Relaxed point defects in SnV4O12 (C2)

Each is one defect in a periodic cell, named by the atoms that it adds and removes. Nearby atoms may have rearranged, and its site needn't be the most stable one. Unless it was free, the lattice is the bulk crystal's, which may come from another functional.

One O vacancy (O47Sn4V16, net moment 2 μB), relaxed in HSE06:
67
Lattice="-10.2014 0 -0.08 -12.2592 9.0021 5.431 -8.1435 9.0021 -5.591" pbc="T T T"
O -12.021 8.316 -4.479
O -15.293 8.394 -4.025
O -17.99 9.011 -3.791
O -7.336 6.191 -3.015
O -12.513 10.554 -3.012
V -7.028 4.659 -2.856
V -16.578 9.019 -2.885
V -21.506 13.49 -2.928
V -11.248 4.594 -2.805
V -12.095 9.056 -2.836
V -16.798 12.416 -2.759
O -16.235 10.777 -2.723
O -10.841 6.091 -2.612
O -5.566 4.52 -2.027
O -10.65 9.025 -1.958
O -15.796 13.559 -2
O -18.356 12.554 -1.77
O -8.226 3.944 -1.715
O -13.288 8.285 -1.734
O -21.563 12.753 -1.277
O -11.31 3.806 -1.185
O -16.472 8.342 -1.214
O -8.743 1.437 -0.478
O -24.029 14.94 -0.461
O -18.941 16.535 -0.496
O -3.655 3.012 -0.375
O -13.806 5.883 -0.419
V -8.155 3.002 -0.256
O -8.761 7.494 -0.299
O -13.871 12.035 -0.34
V -23.43 16.496 -0.303
V -13.251 7.448 -0.219
O -18.92 10.365 -0.236
V -18.344 11.945 -0.168
Sn -5.093 4.466 -0.068
Sn -25.505 13.53 -0.122
V -27.556 16.508 -0.063
V -12.254 2.954 -0.019
V -17.346 7.48 0.004
Sn -10.213 8.96 0.008
V -22.46 11.971 -0.033
O -21.81 16.506 0.04
O -11.684 1.386 0.108
O -16.734 5.929 0.145
O -6.541 3.013 0.168
O -11.654 7.5 0.241
O -21.883 10.408 0.196
O -16.726 12.039 0.242
O -26.972 14.954 0.172
O -19.268 12.908 0.938
O -8.998 3.728 1.045
O -14.207 8.255 0.964
O -12.201 3.722 1.528
O -17.275 8.302 1.532
O -22.362 12.851 1.457
O -14.827 4.456 1.811
O -24.991 13.562 1.815
O -19.939 8.831 1.886
O -14.623 10.552 2.395
V -14.244 9.048 2.587
V -18.455 9.034 2.677
O -12.944 5.985 2.826
O -18.161 10.566 2.805
O -12.749 8.986 3.377
O -15.391 8.332 3.771
O -18.455 8.282 4.309
Sn -12.242 8.986 5.316
